Relaxed structures: P21/c ZrO2(110) on R-3c TeO3(11-20)

1 cell of ZrO2(110) on 1 of TeO3(11-20), with [001] along [1-10-1]; the film is strained by −0.9% and −4.1% in the plane and +1.7% along its normal. The learned potential PET-MAD placed the film on the substrate, for up to three pairs of terminations. DFT then relaxed up to 6 Å on each side of the interface, with the rest of the substrate held and the rest of the film rigid, and the same atoms of each slab alone.

The interface (88 O, 16 Te and 20 Zr atoms), relaxed in r2SCAN+rVV10:
124
Lattice="5.1811 0 0 0.579 7.096 0 0 0 51.2" pbc="T T F"
O 2.019 4.257 6.786
O 4.05 6.38 6.799
O 2.733 1.771 7.521
Te 2.809 3.589 8.244
Te 3.241 7.051 8.244
O 0.915 0.445 8.949
O 4.555 3.103 8.947
O 3.019 5.32 9.131
O 3.601 0.578 9.786
O 1.87 2.97 9.787
O 5.611 5.321 9.906
Te 5.442 3.556 10.642
Te 0.605 7.085 10.64
O 5.324 1.774 11.343
O 3.806 4.053 11.494
O 2.241 6.593 11.495
O 1.24 4.075 12.219
O 4.812 6.572 12.222
O 2.736 1.774 12.386
Te 2.591 0 13.112
Te 2.88 3.548 13.112
O 3.025 5.322 13.798
O 0.972 0.499 13.989
O 4.499 3.049 13.989
O 3.562 0.499 14.675
O 1.908 3.049 14.675
O 0.434 5.322 14.867
Te 0 0 15.553
Te 0.29 3.548 15.553
O 0.145 1.774 16.239
O 3.852 4.047 16.43
O 2.198 6.597 16.43
O 1.261 4.047 17.117
O 4.788 6.597 17.117
O 2.735 1.774 17.308
Te 2.591 0 17.994
Te 2.88 3.548 17.994
O 3.025 5.322 18.681
O 0.972 0.499 18.872
O 4.499 3.049 18.872
O 3.562 0.499 19.558
O 1.908 3.049 19.558
O 0.434 5.322 19.75
Te 0 0 20.436
Te 0.29 3.548 20.436
O 5.309 1.777 21.132
O 3.831 4.046 21.301
O 2.21 6.629 21.33
O 1.255 4.066 21.989
O 4.79 6.597 22.027
O 2.686 1.773 22.246
Te 2.865 3.56 22.88
Te 3.186 7.095 22.934
O 2.974 5.324 23.553
O 4.535 3.05 23.67
O 0.938 0.416 23.769
O 1.845 3.241 24.472
O 3.647 0.5 24.576
O 5.122 5.236 24.986
Te 5.342 3.391 25.383
Te 0.673 6.978 25.439
O 2.289 6.207 25.953
O 0.847 1.64 26.063
O 3.764 2.667 26.054
O 0.94 3.926 27.14
O 5.349 6.745 27.317
Zr 2.483 2.459 27.577
O 3.475 4.308 27.802
Zr 2.253 5.826 27.91
O 2.308 0.586 28.36
O 4.277 2.149 28.735
Zr 4.909 4.014 29.247
Zr 4.19 0.304 29.434
O 1.637 3.049 29.513
O 0.991 5.759 29.592
O 3.613 5.693 29.784
O 0.303 0.759 31.073
O 2.924 0.913 31.125
O 4.809 3.484 31.201
Zr 2.289 6.225 31.351
Zr 1.578 2.496 31.487
O 2.221 4.33 32.033
O 4.165 5.952 32.455
Zr 4.286 0.681 32.932
Zr 4.141 4.032 33.105
O 1.56 6.721 33.243
O 2.946 2.278 33.325
O 0.382 2.384 33.355
O 5.372 4.454 34.794
O 2.807 4.558 34.826
O 4.191 0.117 34.91
Zr 1.614 2.805 35.046
Zr 1.469 6.155 35.221
O 1.588 0.887 35.698
O 3.467 2.504 36.155
Zr 4.168 4.33 36.632
Zr 3.444 0.585 36.804
O 0.863 3.274 36.943
O 2.828 5.927 37.025
O 5.445 6.033 37.055
O 4.675 1.007 38.494
O 2.11 1.111 38.526
O 4.073 3.766 38.61
Zr 1.496 6.454 38.745
Zr 0.772 2.708 38.921
O 1.47 4.535 39.398
O 3.286 6.19 39.935
Zr 3.512 0.904 40.281
Zr 3.313 4.225 40.468
O 0.682 6.843 40.613
O 2.173 2.483 40.7
O 4.78 2.629 40.751
O 4.512 4.749 42.165
O 1.969 4.671 42.271
O 3.64 0.649 42.351
Zr 0.728 3.001 42.558
Zr 0.685 6.365 42.713
O 1.083 1.025 42.802
Zr 3.379 4.565 43.901
Zr 2.68 0.775 44.04
O 2.291 2.809 44.156
O 4.839 3.206 44.203
O 2.102 6.209 44.353
O 4.606 6.284 44.392

The strained slab of P21/c ZrO2(110) alone (40 O and 20 Zr atoms), relaxed in r2SCAN+rVV10:
60
Lattice="5.1811 0 0 0.579 7.096 0 0 0 30.24" pbc="T T F"
O 1.027 4.214 6.662
O 3.534 4.263 6.701
O 0.29 0.266 6.89
O 2.822 0.559 6.879
Zr 2.365 2.592 7.004
Zr 2.264 5.923 7.146
O 3.932 2.371 8.276
Zr 4.941 4.115 8.333
Zr 4.332 0.398 8.493
O 1.387 2.723 8.687
O 3.656 5.816 8.774
O 1.11 5.739 8.876
O 0.277 0.766 10.3
O 2.884 0.907 10.346
O 4.947 3.648 10.435
Zr 2.319 6.262 10.576
Zr 1.547 2.489 10.757
O 2.342 4.301 11.109
O 4.162 5.951 11.65
Zr 4.284 0.68 12.128
Zr 4.139 4.031 12.3
O 1.558 6.72 12.439
O 2.944 2.277 12.521
O 0.38 2.383 12.551
O 5.37 4.453 13.99
O 2.805 4.557 14.022
O 4.189 0.117 14.106
Zr 1.611 2.804 14.241
Zr 1.467 6.154 14.416
O 1.586 0.886 14.894
O 3.465 2.503 15.35
Zr 4.165 4.329 15.827
Zr 3.441 0.584 16
O 0.861 3.273 16.139
O 2.825 5.926 16.22
O 5.443 6.032 16.251
O 4.672 1.006 17.69
O 2.107 1.11 17.722
O 4.07 3.765 17.805
Zr 1.493 6.453 17.941
Zr 0.769 2.707 18.116
O 1.467 4.534 18.594
O 3.284 6.189 19.131
Zr 3.51 0.903 19.477
Zr 3.311 4.224 19.664
O 0.679 6.842 19.808
O 2.17 2.482 19.895
O 4.778 2.628 19.946
O 4.509 4.748 21.361
O 3.638 0.648 21.546
O 1.966 4.67 21.467
Zr 0.726 3 21.754
Zr 0.683 6.364 21.909
O 1.081 1.024 21.997
Zr 3.377 4.564 23.097
Zr 2.677 0.774 23.235
O 2.289 2.808 23.352
O 4.836 3.205 23.399
O 2.099 6.208 23.549
O 4.604 6.282 23.587

The interface (88 O, 16 Te and 20 Zr atoms), relaxed in r2SCAN+rVV10:
124
Lattice="5.1811 0 0 0.579 7.096 0 0 0 51.84" pbc="T T F"
O 3.327 4.416 6.687
O 1.818 4.467 7.018
O 2.726 1.899 7.64
Te 3.163 7.064 8.344
Te 2.901 3.609 8.425
O 0.891 0.454 9.101
O 4.621 3.082 9.121
O 3.08 5.298 9.278
O 3.573 0.554 9.882
O 1.904 2.973 9.941
O 0.465 5.318 10.06
Te 0.29 3.552 10.804
Te 0.582 7.089 10.791
O 5.314 1.767 11.497
O 3.825 4.05 11.648
O 2.226 6.601 11.645
O 1.243 4.079 12.383
O 4.799 6.564 12.364
O 2.733 1.775 12.535
Te 2.591 0 13.263
Te 2.88 3.548 13.263
O 3.025 5.322 13.949
O 0.972 0.499 14.14
O 4.499 3.049 14.14
O 3.562 0.499 14.827
O 1.908 3.049 14.827
O 0.434 5.322 15.018
Te 0 0 15.704
Te 0.29 3.548 15.704
O 0.145 1.774 16.391
O 3.852 4.047 16.582
O 2.198 6.597 16.582
O 1.261 4.047 17.268
O 4.788 6.597 17.268
O 2.735 1.774 17.459
Te 2.591 0 18.146
Te 2.88 3.548 18.146
O 3.025 5.322 18.832
O 0.972 0.499 19.023
O 4.499 3.049 19.023
O 3.562 0.499 19.71
O 1.908 3.049 19.71
O 0.434 5.322 19.901
Te 0 0 20.587
Te 0.29 3.548 20.587
O 5.293 1.784 21.28
O 3.838 4.077 21.449
O 2.183 6.619 21.498
O 1.232 4.044 22.166
O 4.766 6.623 22.168
O 2.664 1.782 22.351
Te 2.879 3.553 23.003
Te 2.581 0.018 23.096
O 2.895 5.319 23.722
O 4.484 2.97 23.872
O 0.981 0.471 24.028
O 5.287 5.366 24.513
O 1.961 3.125 24.648
O 3.547 0.553 24.687
Te 5.468 3.666 25.358
Te 5.728 6.941 25.562
O 0.58 1.403 26.42
O 1.651 5.659 26.451
O 4.478 6.556 27.148
O 3.462 0.563 27.982
O 2.498 3.425 28.094
O 5.155 3.36 28.215
Zr 1.253 1.801 28.44
Zr 1.165 5.065 28.433
O 1.323 7.004 29.02
O 4.531 5.389 29.504
Zr 3.77 3.525 29.824
Zr 4.017 0.175 30.119
O 2.562 1.75 30.188
O 5.174 1.957 30.305
O 1.952 4.602 30.258
O 0.69 6.722 31.795
O 3.304 6.839 31.76
O 3.894 4.038 31.873
Zr 1.311 1.386 31.989
Zr 2.037 5.114 32.212
O 1.339 3.274 32.679
O 4.616 1.661 33.11
Zr 4.494 6.931 33.587
Zr 4.639 3.581 33.76
O 2.039 0.891 33.899
O 3.217 5.229 34.011
O 0.654 5.335 33.98
O 3.409 3.159 35.45
O 0.792 3.054 35.482
O 4.01 0.399 35.566
Zr 1.986 4.808 35.701
Zr 2.131 1.457 35.876
O 2.011 6.726 36.354
O 5.314 5.108 36.81
Zr 4.613 3.282 37.287
Zr 5.337 7.028 37.46
O 2.737 4.338 37.598
O 3.336 1.58 37.711
O 0.772 1.686 37.68
O 4.106 6.606 39.149
O 1.49 6.501 39.182
O 4.708 3.846 39.265
Zr 2.104 1.159 39.401
Zr 2.828 4.904 39.576
O 2.13 3.077 40.054
O 0.314 1.423 40.591
Zr 5.269 6.709 40.937
Zr 0.287 3.388 41.124
O 2.918 0.77 41.268
O 4 4.983 41.406
O 1.427 5.13 41.355
O 4.269 2.864 42.821
O 1.631 2.942 42.927
O 5.14 6.964 43.006
Zr 2.871 4.611 43.214
Zr 2.914 1.248 43.368
O 2.516 6.588 43.457
Zr 5.402 3.047 44.557
Zr 0.92 6.838 44.695
O 1.308 4.804 44.812
O 3.942 4.407 44.858
O 4.174 1.329 45.047
O 1.498 1.403 45.009
